Relaxed point defects in SrGe4O9 (P321)

Each is one defect in a periodic cell, named by the atoms that it adds and removes. Nearby atoms may have rearranged, and its site needn't be the most stable one. Unless it was free, the lattice is the bulk crystal's, which may come from another functional.

Cr in place of one Ge atom (CrGe23O54Sr6, charge +2), loosely relaxed in r2SCAN:
84
Lattice="0 0 -9.5389 5.6882 -9.8522 0 -5.6882 -9.8522 0" pbc="T T T"
Ge 0.206 -13.221 -9.051
O -0.169 -8.112 -9.043
O 1.285 -5.968 -8.955
O -1.344 -5.66 -9.004
O -0.231 -18.099 -8.447
O -4.37 -10.337 -8.399
O 4.32 -10.674 -8.284
O 0.529 -3.107 -8.207
O 0.115 -14.764 -8.014
O 1.555 -12.417 -8.025
O 2.434 -8.868 -8.034
O -3.172 -7.821 -8.038
O -0.92 -12.3 -7.745
Ge 1.102 -4.733 -7.727
Ge -2.03 -6.514 -7.646
O -2.818 -14.514 -7.505
Ge 0.626 -8.249 -7.47
Ge 0.985 -17.993 -7.158
Cr 3.417 -9.856 -7.152
Ge 0.984 -1.709 -7.154
O -0.06 -9.852 -7.149
Ge 0.627 -11.457 -6.837
O -2.818 -5.185 -6.814
Ge -2.03 -13.19 -6.667
Ge 1.102 -14.97 -6.585
O -0.921 -7.404 -6.566
O -3.172 -11.883 -6.273
O 2.438 -10.846 -6.266
O 1.555 -7.283 -6.287
O 0.116 -4.938 -6.296
O 0.531 -16.595 -6.103
O 4.32 -9.03 -6.025
O -4.369 -9.366 -5.914
O -0.232 -1.602 -5.865
O 1.287 -13.733 -5.359
O -1.342 -14.05 -5.314
O -0.171 -11.596 -5.266
Ge 0.206 -6.481 -5.26
Sr -1.821 -16.506 -4.7
Sr -1.936 -9.911 -4.683
Sr -1.928 -3.346 -4.731
Ge 0.027 -0.149 -4.709
O -1.145 -5.699 -4.286
Ge -0.083 -13.142 -4.229
O -0.111 -8.038 -4.233
O 1.527 -5.868 -4.127
O -0.221 -18.272 -3.69
O 4.422 -10.835 -3.655
O -4.24 -10.46 -3.581
O -3.165 -7.786 -3.548
O 2.626 -8.769 -3.385
O 0.695 -3.173 -3.264
O -0.18 -14.693 -3.193
O 1.319 -12.499 -3.156
O -1.387 -12.302 -3.172
Ge -2.011 -6.519 -2.988
Ge 0.957 -8.376 -2.876
Ge 1.125 -4.833 -2.756
O 2.759 -14.872 -2.703
Ge -4.6 -8.101 -2.514
O 0.087 -9.853 -2.387
Ge 3.653 -9.852 -2.386
Ge -4.602 -11.599 -2.259
O 2.754 -4.828 -2.064
Ge 1.126 -14.867 -2.018
Ge 0.956 -11.329 -1.896
Ge -2.013 -13.182 -1.781
O -1.383 -7.41 -1.604
O 1.322 -7.212 -1.612
O -0.183 -5.02 -1.587
O 0.699 -16.528 -1.508
O 2.625 -10.937 -1.39
O -3.166 -11.913 -1.224
O -4.243 -9.244 -1.194
O 4.419 -8.869 -1.117
O -0.223 -1.43 -1.083
O 1.527 -13.833 -0.645
O -1.141 -14.007 -0.49
O -0.113 -11.666 -0.54
Ge -0.081 -6.567 -0.544
Ge 0.024 -19.554 -0.062
Sr -1.939 -9.791 -0.093
Sr -1.821 -3.2 -0.074
Sr -1.931 -16.357 -0.042

Cr in place of one Ge atom (CrGe23O54Sr6, atomic moments summing to 1.8 μB), loosely relaxed in r2SCAN:
84
Lattice="0 0 -9.5389 5.6882 -9.8522 0 -5.6882 -9.8522 0" pbc="T T T"
Sr -1.818 -16.509 -9.468
Ge -0.075 -13.116 -9.002
O -0.088 -8.131 -9.028
O 1.447 -5.949 -8.992
O -1.165 -5.715 -8.949
O 4.51 -10.875 -8.474
O -4.228 -10.492 -8.448
O -0.283 -18.334 -8.282
O -3.295 -7.693 -8.204
O 0.605 -3.269 -8.153
O 2.686 -8.822 -8.113
O -0.155 -14.693 -7.99
O -1.429 -12.312 -7.995
O 1.281 -12.508 -7.856
Ge 1.011 -8.422 -7.684
Ge -2.095 -6.474 -7.66
Ge 1.062 -4.927 -7.602
O 2.748 -14.811 -7.285
O 0.099 -9.851 -7.151
Cr 3.851 -9.858 -7.151
Ge 0.998 -1.803 -7.201
Ge 0.999 -17.898 -7.114
O 2.746 -4.891 -7.022
Ge 1.062 -14.776 -6.708
Ge -2.097 -13.229 -6.65
Ge 1.009 -11.283 -6.625
O 1.284 -7.195 -6.455
O -1.425 -7.396 -6.32
O -0.155 -5.013 -6.322
O 0.603 -16.434 -6.158
O 2.686 -10.892 -6.194
O -3.296 -12.007 -6.109
O -0.287 -1.366 -6.035
O -4.229 -9.211 -5.867
O 4.509 -8.83 -5.838
O -1.163 -13.99 -5.365
O 1.447 -13.752 -5.319
O -0.088 -11.573 -5.28
Ge -0.074 -6.591 -5.309
Ge 0.026 -19.636 -4.751
Sr -1.955 -9.861 -4.774
Sr -1.816 -3.2 -4.846
Sr -1.835 -16.404 -4.716
O -0.163 -8.129 -4.252
Ge 0.056 -13.114 -4.236
O 1.349 -6.023 -4.228
O -1.255 -5.67 -4.163
O -4.256 -10.452 -3.675
O -0.212 -18.155 -3.582
O 4.514 -10.788 -3.645
O 0.55 -3.242 -3.481
O 2.635 -8.794 -3.414
O -3.272 -7.673 -3.327
O -0.039 -14.69 -3.21
O -1.257 -12.281 -3.188
O 1.413 -12.451 -3.138
Ge 0.965 -8.379 -2.914
Ge 1.069 -4.874 -2.925
Ge -2.061 -6.47 -2.818
O -2.875 -14.686 -2.56
Ge 0.981 -1.815 -2.469
O 0.126 -9.851 -2.382
Ge 3.665 -9.853 -2.386
Ge 0.982 -17.887 -2.305
O -2.874 -5.016 -2.213
Ge -2.062 -13.234 -1.952
Ge 0.964 -11.325 -1.855
Ge 1.069 -14.828 -1.848
O -1.255 -7.426 -1.585
O 1.416 -7.255 -1.63
O -0.04 -5.017 -1.565
O -3.273 -12.028 -1.445
O 2.635 -10.912 -1.358
O 0.55 -16.461 -1.292
O -0.213 -1.548 -1.192
O -4.257 -9.252 -1.1
O 4.513 -8.916 -1.129
O -1.254 -14.038 -0.613
O 1.349 -13.682 -0.542
O -0.165 -11.577 -0.519
Ge 0.056 -6.591 -0.535
Sr -1.835 -3.299 -0.058
Sr -1.955 -9.84 -0.006
Ge 0.025 -0.066 -0.022

Cr in place of one Ge atom (CrGe23O54Sr6, charge -2, atomic moments summing to 2.1 μB), relaxed in r2SCAN:
84
Lattice="0 0 -9.5389 5.6882 -9.8522 0 -5.6882 -9.8522 0" pbc="T T T"
Ge 0 -13.138 -9.005
O -0.211 -8.079 -8.97
O 1.413 -6.004 -8.968
O -1.194 -5.634 -8.966
O 4.472 -10.86 -8.351
O -0.267 -18.154 -8.344
O -4.211 -10.396 -8.34
O 2.599 -8.798 -8.198
O -3.23 -7.708 -8.199
O 0.634 -3.205 -8.202
O -0.049 -14.693 -7.968
O 1.368 -12.402 -7.965
O -1.325 -12.322 -7.969
Ge 0.942 -8.383 -7.666
Ge -2.044 -6.479 -7.667
Ge 1.098 -4.849 -7.667
Ge -4.668 -11.617 -7.164
Ge 3.659 -9.852 -7.166
Ge -4.672 -8.097 -7.164
O -2.88 -4.995 -7.151
O 0.074 -9.846 -7.141
O 2.801 -4.865 -7.144
Ge 1.101 -14.867 -6.644
Ge -2.049 -13.229 -6.643
Ge 0.948 -11.316 -6.642
O -1.318 -7.393 -6.345
O 1.374 -7.296 -6.345
O -0.055 -5.011 -6.341
O 0.637 -16.506 -6.115
O -3.231 -12.004 -6.112
O 2.6 -10.9 -6.115
O -4.251 -9.255 -5.883
O 4.459 -8.909 -5.886
O -0.199 -1.538 -5.89
O -1.199 -14.071 -5.342
O 1.411 -13.718 -5.336
O -0.202 -11.631 -5.337
Ge 0.001 -6.568 -5.302
Ge -5.686 -9.854 -4.774
Sr -1.999 -9.852 -4.776
Sr 3.846 -6.662 -4.772
Sr -1.836 -3.196 -4.781
Ge 0.002 -13.14 -4.237
O -0.201 -8.078 -4.203
O 1.41 -5.99 -4.203
O -1.203 -5.64 -4.2
O -0.198 -18.167 -3.663
O 4.457 -10.799 -3.666
O -4.251 -10.452 -3.666
O 2.599 -8.808 -3.43
O -3.236 -7.701 -3.427
O 0.638 -3.202 -3.428
O -0.054 -14.696 -3.197
O 1.374 -12.411 -3.193
O -1.32 -12.317 -3.198
Ge 0.949 -8.392 -2.898
Ge -2.05 -6.48 -2.895
Ge 1.102 -4.839 -2.896
Ge 1.012 -17.945 -2.379
O 2.803 -14.843 -2.39
O -2.879 -14.712 -2.389
Ge -4.67 -11.608 -2.382
O 0.073 -9.858 -2.391
Ge 3.661 -9.86 -2.381
Ge 1.099 -14.86 -1.872
Ge -2.042 -13.228 -1.873
Ge 0.942 -11.324 -1.872
O -1.323 -7.388 -1.572
O 1.37 -7.305 -1.576
O -0.047 -5.015 -1.571
O 0.631 -16.504 -1.342
O -3.23 -11.997 -1.345
O 2.6 -10.907 -1.343
O -4.208 -9.315 -1.208
O 4.481 -8.845 -1.205
O -0.269 -1.552 -1.205
O -1.197 -14.076 -0.574
O 1.411 -13.707 -0.569
O -0.215 -11.632 -0.572
Ge 0.002 -6.571 -0.535
Sr -2.036 -9.851 -0.005
Sr 3.862 -6.693 -0.003
Sr -1.823 -3.167 -0.008
Cr 0 -0.003 -0.005

Cr in place of one Ge atom (CrGe23O54Sr6, charge -1, atomic moments summing to 2.7 μB), relaxed in r2SCAN:
84
Lattice="0 0 -9.5389 5.6882 -9.8522 0 -5.6882 -9.8522 0" pbc="T T T"
Ge 0.014 -13.138 -9.009
O -0.189 -8.087 -8.976
O 1.395 -5.986 -8.977
O -1.218 -5.65 -8.966
O -0.256 -18.136 -8.348
O 4.479 -10.854 -8.336
O -4.212 -10.401 -8.345
O 2.598 -8.811 -8.178
O -3.23 -7.706 -8.162
O 0.615 -3.201 -8.189
O -0.041 -14.691 -7.969
O 1.384 -12.411 -7.964
O -1.289 -12.31 -7.953
Ge 0.942 -8.387 -7.656
Ge 1.1 -4.842 -7.67
Ge -2.042 -6.477 -7.647
Ge 1.006 -17.943 -7.151
O -2.88 -14.704 -7.182
Ge 3.65 -9.867 -7.151
Ge 1.008 -1.757 -7.167
O 0.078 -9.85 -7.138
O -2.873 -5.001 -7.114
Ge -2.051 -13.224 -6.657
Ge 1.1 -14.868 -6.643
Ge 0.942 -11.326 -6.648
O -1.288 -7.403 -6.354
O 1.389 -7.29 -6.351
O -0.049 -5.019 -6.348
O 0.629 -16.501 -6.108
O -3.238 -12.007 -6.132
O 2.59 -10.908 -6.108
O -4.261 -9.256 -5.879
O 4.459 -8.922 -5.883
O -0.196 -1.544 -5.879
O -1.224 -14.058 -5.341
O 1.39 -13.719 -5.337
O -0.195 -11.625 -5.332
Ge 0.018 -6.57 -5.303
Sr -1.836 -16.518 -4.769
Sr -1.996 -9.851 -4.778
Sr -1.849 -3.208 -4.769
Ge 0.003 -0.009 -4.772
Ge -0.016 -13.137 -4.239
O -0.18 -8.08 -4.208
O 1.418 -5.976 -4.205
O -1.194 -5.654 -4.205
O -0.192 -18.178 -3.661
O 4.457 -10.796 -3.664
O -4.256 -10.458 -3.663
O 2.604 -8.805 -3.423
O -3.226 -7.701 -3.442
O 0.64 -3.212 -3.418
O -0.08 -14.688 -3.195
O 1.36 -12.431 -3.184
O -1.33 -12.313 -3.195
Ge 0.954 -8.393 -2.897
Ge -2.046 -6.479 -2.899
Ge 1.097 -4.85 -2.884
O 2.793 -14.838 -2.438
O 0.083 -9.858 -2.396
Ge 3.669 -9.851 -2.383
Ge -4.658 -8.094 -2.393
O 2.795 -4.864 -2.359
Ge 1.013 -1.765 -2.384
Ge 1.1 -14.853 -1.898
Ge -2.051 -13.229 -1.876
Ge 0.948 -11.322 -1.882
O -1.335 -7.391 -1.573
O 1.357 -7.288 -1.59
O -0.074 -5.026 -1.581
O 0.64 -16.5 -1.378
O -3.234 -11.996 -1.354
O 2.61 -10.916 -1.37
O -4.207 -9.293 -1.201
O 4.466 -8.844 -1.194
O -0.263 -1.545 -1.204
O -1.202 -14.053 -0.569
O 1.415 -13.729 -0.575
O -0.183 -11.625 -0.565
Ge -0.012 -6.575 -0.534
Cr 0.002 -19.695 -0.002
Sr -1.827 -16.531 -0.001
Sr -2.035 -9.85 -0.001
Sr -1.82 -3.159 -0.003

Cr in place of one Ge atom (CrGe23O54Sr6, charge +1, atomic moments summing to 0.9 μB), loosely relaxed in r2SCAN:
84
Lattice="0 0 -9.5389 5.6882 -9.8522 0 -5.6882 -9.8522 0" pbc="T T T"
Ge 0.184 -13.215 -9.034
O -0.172 -8.096 -9.018
O -1.34 -5.644 -8.992
O 1.289 -5.962 -8.948
O -0.249 -18.13 -8.411
O 4.341 -10.699 -8.405
O -4.345 -10.349 -8.402
O 0.536 -3.106 -8.208
O -3.174 -7.806 -8.053
O 0.113 -14.776 -8.014
O 1.554 -12.431 -8.039
O 2.503 -8.788 -8.032
O -0.924 -12.293 -7.759
Ge 1.108 -4.729 -7.719
Ge -2.011 -6.521 -7.637
O -2.813 -14.509 -7.499
Ge 0.752 -8.286 -7.506
Ge -4.695 -11.56 -7.153
Cr 3.526 -9.853 -7.153
Ge -4.695 -8.138 -7.156
O -0.015 -9.849 -7.146
Ge 0.752 -11.416 -6.799
O -2.813 -5.185 -6.817
Ge -2.01 -13.179 -6.672
Ge 1.108 -14.97 -6.588
O -0.926 -7.406 -6.548
O -3.174 -11.894 -6.255
O 2.506 -10.919 -6.272
O 1.555 -7.268 -6.269
O 0.116 -4.923 -6.291
O 0.54 -16.594 -6.098
O -4.344 -9.353 -5.911
O 4.338 -9 -5.902
O -0.252 -1.567 -5.9
O 1.292 -13.739 -5.357
O -1.338 -14.062 -5.321
O -0.172 -11.609 -5.287
Ge 0.185 -6.486 -5.273
Sr 3.749 -13.162 -4.757
Sr -1.944 -9.906 -4.721
Sr 3.839 -6.696 -4.741
Ge -0.024 -0.087 -4.741
O -1.153 -5.685 -4.285
Ge -0.087 -13.146 -4.237
O -0.133 -8.026 -4.21
O 1.509 -5.874 -4.125
O -0.227 -18.244 -3.654
O 4.412 -10.825 -3.657
O -4.269 -10.434 -3.605
O -3.163 -7.8 -3.522
O 2.608 -8.768 -3.377
O 0.713 -3.166 -3.29
O -0.18 -14.69 -3.184
O 1.311 -12.49 -3.168
O -1.397 -12.314 -3.183
Ge -2.013 -6.516 -2.989
Ge 0.944 -8.374 -2.864
Ge 1.119 -4.823 -2.763
O 2.744 -14.875 -2.708
Ge -4.602 -8.114 -2.483
O 0.067 -9.851 -2.384
Ge 3.646 -9.852 -2.385
Ge -4.603 -11.582 -2.286
O 2.739 -4.823 -2.055
Ge 1.12 -14.875 -2.007
Ge 0.943 -11.328 -1.905
Ge -2.015 -13.182 -1.778
O -1.39 -7.395 -1.591
O 1.317 -7.22 -1.594
O -0.181 -5.018 -1.588
O 0.716 -16.533 -1.477
O 2.608 -10.935 -1.393
O -3.164 -11.897 -1.247
O -4.27 -9.27 -1.17
O 4.411 -8.876 -1.114
O -0.231 -1.457 -1.117
O 1.507 -13.827 -0.642
O -0.135 -11.675 -0.559
O -1.152 -14.017 -0.486
Ge -0.085 -6.56 -0.533
Sr -1.947 -9.791 -0.054
Ge -0.027 -19.614 -0.028
Sr 3.837 -13.009 -0.029
Sr 3.744 -6.539 -0.015
